Relaxed structures: R-3c TeO3(01-12) on Fm-3m HfO2(110)

3 cells of TeO3(01-12) on 4 of HfO2(110), with [01-1-1] along [001]; the film is strained by −2.7% and −2.8% in the plane and −1.2% along its normal. The learned potential PET-MAD placed the film on the substrate, for up to three pairs of terminations. DFT then relaxed up to 6 Å on each side of the interface, with the rest of the substrate held and the rest of the film rigid, and the same atoms of each slab alone.

The interface (44 Hf, 196 O and 36 Te atoms), relaxed in r2SCAN+rVV10:
276
Lattice="0 5.0379 0 -14.2494 0 0 0 0 56" pbc="T T F"
O -12.468 1.212 7.416
O -8.905 1.212 7.416
O -5.343 1.212 7.416
O -1.781 1.212 7.416
O -12.468 3.824 7.413
O -8.905 3.824 7.413
O -5.343 3.824 7.413
O -1.781 3.824 7.413
Hf -10.686 5.034 7.671
Hf -7.124 5.034 7.671
Hf -3.561 5.034 7.671
Hf 0.001 5.034 7.671
Hf -12.466 2.517 9.068
Hf -8.904 2.517 9.068
Hf -5.342 2.517 9.068
Hf -1.779 2.517 9.068
O -10.686 1.262 9.241
O -7.124 1.262 9.241
O -3.561 1.262 9.241
O 0.001 1.262 9.241
O -14.248 3.763 9.239
O -10.685 3.763 9.239
O -7.123 3.763 9.239
O -3.56 3.763 9.239
O -12.467 1.262 11.021
O -8.905 1.262 11.021
O -5.343 1.262 11.021
O -1.78 1.262 11.021
O -12.468 3.783 11.02
O -8.905 3.783 11.02
O -5.343 3.783 11.02
O -1.781 3.783 11.02
Hf -10.688 0 11.092
Hf -7.125 0 11.092
Hf -3.563 0 11.092
Hf -0.001 0 11.092
O -10.687 1.26 12.806
O -7.125 1.26 12.806
O -3.562 1.26 12.806
O 0 1.26 12.806
Hf -12.468 2.519 12.806
Hf -8.906 2.519 12.806
Hf -5.343 2.519 12.806
Hf -1.781 2.519 12.806
O -10.687 3.779 12.806
O -7.125 3.779 12.806
O -3.562 3.779 12.806
O 0 3.779 12.806
Hf -10.687 0 14.587
Hf -7.125 0 14.587
Hf -3.562 0 14.587
Hf 0 0 14.587
O -12.468 1.26 14.587
O -8.906 1.26 14.587
O -5.343 1.26 14.587
O -1.781 1.26 14.587
O -12.468 3.779 14.587
O -8.906 3.779 14.587
O -5.343 3.779 14.587
O -1.781 3.779 14.587
O -10.687 1.26 16.369
O -7.125 1.26 16.369
O -3.562 1.26 16.369
O 0 1.26 16.369
Hf -12.468 2.519 16.369
Hf -8.906 2.519 16.369
Hf -5.343 2.519 16.369
Hf -1.781 2.519 16.369
O -10.687 3.779 16.369
O -7.125 3.779 16.369
O -3.562 3.779 16.369
O 0 3.779 16.369
Hf -10.687 0 18.15
Hf -7.125 0 18.15
Hf -3.562 0 18.15
Hf 0 0 18.15
O -12.468 1.26 18.15
O -8.906 1.26 18.15
O -5.343 1.26 18.15
O -1.781 1.26 18.15
O -12.468 3.779 18.15
O -8.906 3.779 18.15
O -5.343 3.779 18.15
O -1.781 3.779 18.15
O -10.687 1.26 19.931
O -7.125 1.26 19.931
O -3.562 1.26 19.931
O 0 1.26 19.931
Hf -12.468 2.519 19.931
Hf -8.906 2.519 19.931
Hf -5.343 2.519 19.931
Hf -1.781 2.519 19.931
O -10.687 3.779 19.931
O -7.125 3.779 19.931
O -3.562 3.779 19.931
O 0 3.779 19.931
O -12.452 1.06 21.727
O -8.92 1.06 21.733
O -5.363 1.095 21.691
O -1.769 1.095 21.684
O -5.37 3.617 21.713
O -1.762 3.622 21.714
Hf -14.242 5.013 21.702
Hf -10.686 5 21.705
Hf -7.131 5.01 21.708
Hf -3.569 5.037 21.654
O -12.478 3.572 21.758
O -8.899 3.57 21.762
O -3.564 1.382 23.413
O -3.58 3.898 23.426
O -7.117 1.407 23.543
O -0.01 1.393 23.519
O -0.013 3.917 23.548
O -10.689 1.431 23.596
Hf -5.353 2.575 23.596
Hf -1.781 2.551 23.569
O -10.691 3.929 23.55
O -7.11 3.93 23.556
Hf -12.491 2.565 23.663
Hf -8.883 2.571 23.665
Hf -3.562 0.041 25.051
Hf -10.697 0.078 25.227
Hf -0.105 0.055 25.247
O -5.251 1.248 25.238
O -1.856 1.232 25.23
O -1.878 3.779 25.239
Hf -6.99 0.086 25.28
O -12.54 1.186 25.35
O -5.273 3.803 25.287
O -8.858 1.186 25.364
O -12.505 3.785 25.373
O -8.878 3.796 25.376
O -0.923 4.968 27.222
O -10.81 0.078 27.286
O -6.499 0.193 27.305
O -3.922 4.402 28.191
O -13.814 1.776 28.331
O -9.149 1.772 28.332
O -4.65 1.886 28.376
O -8.523 4.234 28.427
O -13.064 4.324 28.503
Te -5.431 0.26 28.825
Te -2.862 2.717 28.811
Te -10.078 0.185 28.937
Te -0.538 0.15 28.995
Te -12.487 2.728 29.227
Te -7.779 2.712 29.241
O -2.094 1.031 29.54
O -10.805 3.534 29.515
O -6.182 3.616 29.509
O -11.578 1.139 29.632
O -1.204 3.576 29.633
O -6.96 1.113 29.698
O -9.367 0.391 30.74
O -4.683 0.355 30.708
O -3.584 2.908 30.671
O -14.029 0.45 30.781
O -13.217 2.933 30.895
O -8.537 2.93 30.902
O -10.888 2.182 32.009
O -6.136 2.203 31.992
O -1.343 2.196 32.004
O -11.619 4.679 31.988
O -6.915 4.703 32.003
O -2.131 4.721 31.984
Te -10.059 0.573 32.543
Te -5.3 0.567 32.498
Te -0.562 0.577 32.537
Te -2.941 3.089 32.484
Te -12.436 3.097 32.621
Te -7.673 3.102 32.613
O -13.222 1.47 33.113
O -8.472 1.47 33.113
O -3.723 1.47 33.113
O -14.02 3.988 33.114
O -9.271 3.988 33.114
O -4.521 3.988 33.114
O -10.832 0.718 34.317
O -6.082 0.718 34.317
O -1.332 0.718 34.317
O -11.662 3.238 34.318
O -6.912 3.238 34.318
O -2.162 3.238 34.318
O -14.02 2.485 35.519
O -9.27 2.485 35.519
O -4.52 2.485 35.519
O -13.223 5.002 35.522
O -8.473 5.002 35.522
O -3.724 5.002 35.522
Te -10.057 0.859 36.07
Te -5.308 0.859 36.07
Te -0.558 0.859 36.07
Te -12.434 3.377 36.07
Te -7.685 3.377 36.07
Te -2.935 3.377 36.07
O -11.645 1.75 36.618
O -6.896 1.75 36.618
O -2.146 1.75 36.618
O -10.847 4.271 36.617
O -6.098 4.271 36.617
O -1.348 4.271 36.617
O -14.037 1.001 37.822
O -9.287 1.001 37.822
O -4.537 1.001 37.822
O -13.207 3.519 37.822
O -8.457 3.519 37.822
O -3.707 3.519 37.822
O -11.645 0.247 39.023
O -6.895 0.247 39.023
O -2.145 0.247 39.023
O -10.848 2.765 39.026
O -6.098 2.765 39.026
O -1.349 2.765 39.026
Te -10.059 1.139 39.574
Te -5.31 1.139 39.574
Te -0.56 1.139 39.574
Te -12.432 3.66 39.574
Te -7.683 3.66 39.574
Te -2.933 3.66 39.574
O -13.222 2.033 40.121
O -8.472 2.033 40.121
O -3.723 2.033 40.121
O -14.02 4.551 40.123
O -9.271 4.551 40.123
O -4.521 4.551 40.123
O -10.832 1.281 41.325
O -6.082 1.281 41.325
O -1.332 1.281 41.325
O -11.662 3.801 41.326
O -6.912 3.801 41.326
O -2.162 3.801 41.326
O -13.223 0.527 42.53
O -8.473 0.527 42.53
O -3.724 0.527 42.53
O -14.02 3.048 42.527
O -9.27 3.048 42.527
O -4.52 3.048 42.527
Te -10.067 1.412 43.042
Te -5.317 1.412 43.042
Te -0.568 1.412 43.042
Te -12.435 3.939 43.141
Te -7.686 3.939 43.141
Te -2.936 3.939 43.141
O -11.619 2.308 43.682
O -6.869 2.308 43.682
O -2.119 2.308 43.682
O -10.847 4.847 43.7
O -6.097 4.847 43.7
O -1.347 4.847 43.7
O -13.989 1.591 44.778
O -9.24 1.591 44.778
O -4.49 1.591 44.778
O -13.133 4.117 44.971
O -8.383 4.117 44.971
O -3.633 4.117 44.971
O -10.891 3.384 46.052
O -6.141 3.384 46.052
O -1.391 3.384 46.052
O -11.689 0.958 46.168
O -6.94 0.958 46.168
O -2.19 0.958 46.168
Te -10.011 1.774 46.456
Te -5.262 1.774 46.456
Te -0.512 1.774 46.456
Te -12.418 4.306 46.843
Te -7.668 4.306 46.843
Te -2.918 4.306 46.843
O -14.1 0.204 47.268
O -9.351 0.204 47.268
O -4.601 0.204 47.268
O -13.401 2.695 47.393
O -8.651 2.695 47.393
O -3.901 2.695 47.393
O -11.743 4.401 48.507
O -6.994 4.401 48.507
O -2.244 4.401 48.507

The strained slab of R-3c TeO3(01-12) alone (108 O and 36 Te atoms), relaxed in r2SCAN+rVV10:
144
Lattice="0 5.0379 0 -14.2494 0 0 0 0 34.56" pbc="T T F"
O -6.129 5.034 6.641
O -1.851 1.405 7.127
O -11.164 3.948 7.098
O -9.192 1.608 7.701
O -4.454 1.71 7.824
O -13.848 1.997 7.771
O -8.545 4.123 7.818
O -3.718 4.159 7.788
O -13.448 4.533 7.779
Te -5.362 0.065 8.241
Te -10.137 0.031 8.428
Te -12.396 3.009 8.445
Te -0.7 0.471 8.463
Te -2.916 2.573 8.493
O -11.583 1.24 8.573
Te -7.784 2.569 8.624
O -1.389 3.708 8.695
O -6.159 3.444 8.936
O -6.947 0.982 9.048
O -2.145 1.162 9.509
O -10.918 3.687 9.467
O -4.707 0.342 10.128
O -14.107 0.38 10.21
O -9.4 0.479 10.178
O -13.193 2.891 10.205
O -3.685 2.956 10.233
O -8.516 2.937 10.284
O -10.918 2.176 11.445
O -6.176 2.178 11.418
O -6.941 4.687 11.425
O -1.343 2.243 11.537
O -11.714 4.748 11.521
O -2.159 4.7 11.454
Te -5.34 0.556 11.939
Te -10.104 0.572 11.991
Te -0.594 0.577 11.993
Te -12.486 3.091 11.996
Te -7.716 3.091 12.04
Te -2.969 3.09 11.996
O -13.263 1.466 12.551
O -8.514 1.466 12.551
O -3.764 1.466 12.551
O -14.061 3.984 12.553
O -9.312 3.984 12.553
O -4.562 3.984 12.553
O -10.873 0.715 13.756
O -6.123 0.715 13.756
O -1.373 0.715 13.756
O -11.703 3.234 13.756
O -6.953 3.234 13.756
O -2.203 3.234 13.756
O -14.061 2.481 14.957
O -9.311 2.481 14.957
O -4.561 2.481 14.957
O -13.264 4.999 14.96
O -8.514 4.999 14.96
O -3.765 4.999 14.96
Te -10.098 0.855 15.508
Te -5.349 0.855 15.508
Te -0.599 0.855 15.508
Te -12.476 3.373 15.508
Te -7.726 3.373 15.508
Te -2.976 3.373 15.508
O -11.687 1.746 16.057
O -6.937 1.746 16.057
O -2.187 1.746 16.057
O -10.888 4.267 16.055
O -6.139 4.267 16.055
O -1.389 4.267 16.055
O -14.078 0.997 17.26
O -9.328 0.997 17.26
O -4.578 0.997 17.26
O -13.248 3.515 17.26
O -8.498 3.515 17.26
O -3.748 3.515 17.26
O -11.686 0.244 18.461
O -6.936 0.244 18.461
O -2.186 0.244 18.461
O -10.889 2.761 18.464
O -6.14 2.761 18.464
O -1.39 2.761 18.464
Te -10.101 1.136 19.012
Te -5.351 1.136 19.012
Te -0.601 1.136 19.012
Te -12.473 3.656 19.012
Te -7.724 3.656 19.012
Te -2.974 3.656 19.012
O -13.263 2.03 19.559
O -8.514 2.03 19.559
O -3.764 2.03 19.559
O -14.061 4.547 19.561
O -9.312 4.547 19.561
O -4.562 4.547 19.561
O -10.873 1.278 20.764
O -6.123 1.278 20.764
O -1.373 1.278 20.764
O -11.703 3.798 20.764
O -6.953 3.798 20.764
O -2.203 3.798 20.764
O -13.264 0.524 21.968
O -8.514 0.524 21.968
O -3.765 0.524 21.968
O -14.061 3.044 21.965
O -9.311 3.044 21.965
O -4.561 3.044 21.965
Te -10.108 1.408 22.481
Te -5.359 1.408 22.481
Te -0.609 1.408 22.481
Te -12.476 3.936 22.579
Te -7.727 3.936 22.579
Te -2.977 3.936 22.579
O -11.66 2.304 23.12
O -6.91 2.304 23.12
O -2.16 2.304 23.12
O -10.888 4.843 23.138
O -6.138 4.843 23.138
O -1.388 4.843 23.138
O -14.03 1.587 24.216
O -9.281 1.587 24.216
O -4.531 1.587 24.216
O -13.174 4.114 24.409
O -8.424 4.114 24.409
O -3.674 4.114 24.409
O -10.932 3.381 25.49
O -6.182 3.381 25.49
O -1.432 3.381 25.49
O -11.73 0.954 25.606
O -6.981 0.954 25.606
O -2.231 0.954 25.606
Te -10.053 1.77 25.894
Te -5.303 1.77 25.894
Te -0.553 1.77 25.894
Te -12.459 4.303 26.281
Te -7.709 4.303 26.281
Te -2.959 4.303 26.281
O -14.142 0.2 26.706
O -9.392 0.2 26.706
O -4.642 0.2 26.706
O -13.442 2.691 26.831
O -8.692 2.691 26.831
O -3.943 2.691 26.831
O -11.785 4.397 27.945
O -7.035 4.397 27.945
O -2.285 4.397 27.945
